Relaxed point defects in HgSe (P3221)

Each is one defect in a periodic cell, named by the atoms that it adds and removes. Nearby atoms may have rearranged, and its site needn't be the most stable one. Unless it was free, the lattice is the bulk crystal's, which may come from another functional.

One Se vacancy (Hg27Se26), relaxed in r2SCAN+rVV10:
53
Lattice="6.4472 -3.7223 -9.7946 0 7.4446 -9.7946 6.4472 3.7223 9.7946" pbc="T T T"
Hg 5.787 4.769 -16.438
Se 5.389 1.942 -14.691
Hg 7.901 3.708 -13.103
Hg 3.541 3.818 -12.919
Se 9.688 5.44 -11.52
Se 7.499 1.824 -11.415
Se 5.241 5.731 -11.149
Hg 7.805 -1 -9.923
Hg 7.942 6.207 -9.853
Hg 5.738 2.664 -9.803
Hg 3.667 6.866 -9.178
Se 10.653 7.4 -8.273
Se 6.301 0.011 -8.186
Se 8.523 3.714 -8.21
Se 4.23 3.775 -8.104
Se 6.57 7.464 -8.134
Hg 3.345 8.31 -6.844
Hg 7.913 1.091 -6.541
Hg 3.648 1.232 -6.507
Hg 10.072 4.821 -6.521
Hg 5.862 4.877 -6.505
Hg 1.432 4.707 -6.422
Hg 8.055 8.598 -6.42
Se 7.669 -1.945 -5.131
Se 1.07 1.904 -4.942
Se 9.686 1.912 -4.926
Se 3.229 5.665 -4.926
Se 3.401 -1.752 -4.819
Se 5.428 1.932 -4.8
Se 7.61 5.669 -4.844
Hg 10.032 -0.13 -3.433
Hg 12.008 3.718 -3.296
Hg 5.679 7.528 -3.282
Hg 7.807 3.715 -3.249
Hg 3.617 3.758 -3.221
Hg 5.536 0.026 -3.138
Se 11.81 1.776 -1.686
Se 5.407 5.529 -1.684
Se 3.157 1.786 -1.605
Se 7.609 1.792 -1.609
Se 9.739 5.537 -1.593
Se 7.614 9.251 -1.634
Hg 10.047 2.522 -0.015
Hg 3.621 6.224 -0.017
Hg 5.822 9.982 -0.038
Hg 5.875 2.563 0.056
Hg 7.97 6.269 0.058
Se 4.188 3.676 1.558
Se 8.558 3.734 1.643
Se 6.36 7.468 1.586
Hg 5.736 4.735 3.278
Se 5.29 1.839 4.718
Hg 7.786 3.721 6.512

One Se vacancy (Hg27Se26, charge +1, atomic moments summing to 0.6 μB), loosely relaxed in r2SCAN+rVV10:
53
Lattice="6.4472 -3.7223 -9.7946 0 7.4446 -9.7946 6.4472 3.7223 9.7946" pbc="T T T"
Hg 5.706 4.824 -16.407
Se 7.649 5.489 -14.901
Se 5.404 1.946 -14.697
Hg 7.939 3.714 -13.031
Se 5.656 5.455 -11.638
Se 7.568 1.744 -11.419
Se 9.695 5.51 -11.42
Hg 3.53 5.614 -10.025
Hg 7.901 -1.069 -9.897
Hg 5.734 2.417 -9.766
Hg 10.004 2.578 -9.827
Hg 7.799 6.223 -9.804
Hg 12.145 6.263 -9.733
Se 6.337 -0.027 -8.202
Se 8.467 3.731 -8.175
Se 10.516 7.45 -8.206
Se 6.25 7.464 -8.162
Se 4.248 3.77 -8.149
Hg 3.581 1.129 -6.51
Hg 7.884 1.181 -6.539
Hg 10.048 4.865 -6.519
Hg 5.798 4.997 -6.503
Hg 7.858 8.649 -6.518
Hg 1.506 4.751 -6.434
Se 3.29 -1.775 -4.898
Se 9.707 1.919 -4.91
Se 1.121 2.005 -4.924
Se 5.391 1.982 -4.926
Se 3.289 5.702 -4.892
Se 7.602 5.699 -4.842
Hg 5.721 0.018 -3.36
Hg 1.502 0.023 -3.326
Hg 7.824 3.716 -3.272
Hg 12.083 3.718 -3.287
Hg 10.035 7.4 -3.332
Hg 10.024 0.017 -3.24
Hg 3.593 3.722 -3.24
Hg 5.69 7.433 -3.238
Se 7.577 1.767 -1.658
Se 11.846 1.78 -1.654
Se 3.272 1.728 -1.59
Se 5.394 5.506 -1.606
Se 9.737 5.528 -1.612
Se 7.652 9.403 -1.462
Hg 5.767 2.408 0.013
Hg 10.027 2.521 -0.031
Hg 7.874 6.21 -0.01
Se 4.227 3.713 1.58
Se 8.484 3.733 1.594
Se 6.374 7.501 1.604
Hg 5.761 4.973 3.226
Hg 3.579 1.701 3.424
Se 5.67 2.034 5.091

One interstitial H atom (HHg27Se27, charge +1), loosely relaxed in r2SCAN+rVV10:
55
Lattice="6.4472 -3.7223 -9.7946 0 7.4446 -9.7946 6.4472 3.7223 9.7946" pbc="T T T"
Hg 5.75 4.896 -16.337
Se 5.385 1.956 -14.698
Hg 7.786 3.759 -13.104
Se 7.528 1.841 -11.458
Se 5.476 5.488 -11.511
Se 9.701 5.534 -11.419
Hg 7.79 -0.951 -9.992
Hg 5.706 2.518 -9.81
Hg 10.012 2.564 -9.805
Hg 3.519 5.854 -9.849
Hg 12.165 6.246 -9.813
Hg 7.877 6.269 -9.799
Se 2.27 7.698 -8.356
Se 6.316 0.066 -8.207
Se 8.473 3.744 -8.182
Se 4.178 3.754 -8.181
Se 6.319 7.45 -8.178
Se 10.649 7.463 -8.192
H 1.511 6.695 -7.548
Hg 7.907 1.189 -6.555
Hg 5.765 4.962 -6.562
Hg 3.598 1.078 -6.458
Hg 10.059 4.87 -6.542
Hg 7.918 8.569 -6.534
Hg 1.467 4.568 -6.355
Se 7.604 -1.776 -4.978
Se 3.252 -1.781 -4.898
Se 1.059 1.915 -4.886
Se 5.386 1.965 -4.886
Se 9.671 1.955 -4.886
Se 3.242 5.682 -4.932
Se 7.539 5.681 -4.872
Hg 9.939 0.022 -3.262
Hg 7.781 3.72 -3.276
Hg 12.014 3.735 -3.287
Hg 3.584 3.774 -3.273
Hg 5.656 7.41 -3.27
Hg 9.988 7.424 -3.294
Hg 1.46 0.024 -3.201
Hg 5.615 0.06 -3.23
Se 3.212 1.838 -1.648
Se 7.533 1.805 -1.615
Se 11.823 1.802 -1.649
Se 5.383 5.514 -1.601
Se 9.693 5.506 -1.633
Se 7.605 9.233 -1.565
Hg 5.761 2.534 0.042
Hg 10.036 2.528 0.008
Hg 7.892 6.2 0.025
Se 4.162 3.71 1.613
Se 8.496 3.731 1.625
Se 6.356 7.442 1.625
Hg 5.734 4.83 3.273
Hg 3.609 1.308 3.434
Se 5.498 1.983 5.002

One interstitial H atom (HHg27Se27, charge -1), loosely relaxed in r2SCAN+rVV10:
55
Lattice="6.4472 -3.7223 -9.7946 0 7.4446 -9.7946 6.4472 3.7223 9.7946" pbc="T T T"
Hg 5.762 4.846 -16.311
Se 5.383 1.938 -14.663
Hg 7.809 3.697 -13.071
Se 7.536 1.773 -11.41
Se 9.725 5.423 -11.427
Se 5.413 5.513 -11.422
Hg 7.839 -1.209 -9.803
Hg 10.01 2.448 -9.789
Hg 5.711 2.483 -9.784
Hg 7.926 6.156 -9.771
Hg 3.629 6.291 -9.803
Se 6.241 -0.026 -8.188
Se 4.177 3.703 -8.164
Se 8.473 3.75 -8.177
Se 2.06 7.449 -8.194
Se 10.651 7.427 -8.185
Se 6.375 7.319 -8.114
Hg 7.896 1.176 -6.596
Hg 5.795 4.863 -6.55
Hg 3.605 1.114 -6.547
Hg 1.488 4.795 -6.529
Hg 10.046 4.85 -6.497
Hg 7.896 8.534 -6.474
Hg 3.64 8.577 -6.544
Se 3.246 -1.777 -4.88
Se 7.54 -1.789 -4.884
Se 5.368 1.951 -4.88
Se 9.681 1.956 -4.875
Se 3.224 5.66 -4.883
Se 7.52 5.659 -4.83
Hg 5.716 0.018 -3.26
Hg 3.507 3.684 -3.293
Hg 7.933 3.68 -3.298
Hg 12.095 3.68 -3.291
Hg 9.936 7.45 -3.252
Hg 9.949 0.015 -3.201
Hg 5.63 7.42 -3.242
Se 7.875 1.588 -1.857
Se 3.149 1.738 -1.691
Se 7.53 9.198 -1.655
Se 11.886 1.763 -1.625
Se 5.384 5.432 -1.633
Se 9.695 5.501 -1.622
Hg 6.043 2.389 -0.215
Hg 10.057 2.505 0.016
Hg 7.845 6.164 0.005
Hg 5.739 9.918 -0.001
H 4.871 3.088 0.781
Se 8.446 3.681 1.607
Se 6.328 7.438 1.605
Se 3.769 3.917 1.871
Hg 5.59 4.934 3.322
Se 7.509 5.636 4.832
Se 5.399 1.923 4.9
Hg 7.825 3.754 6.553
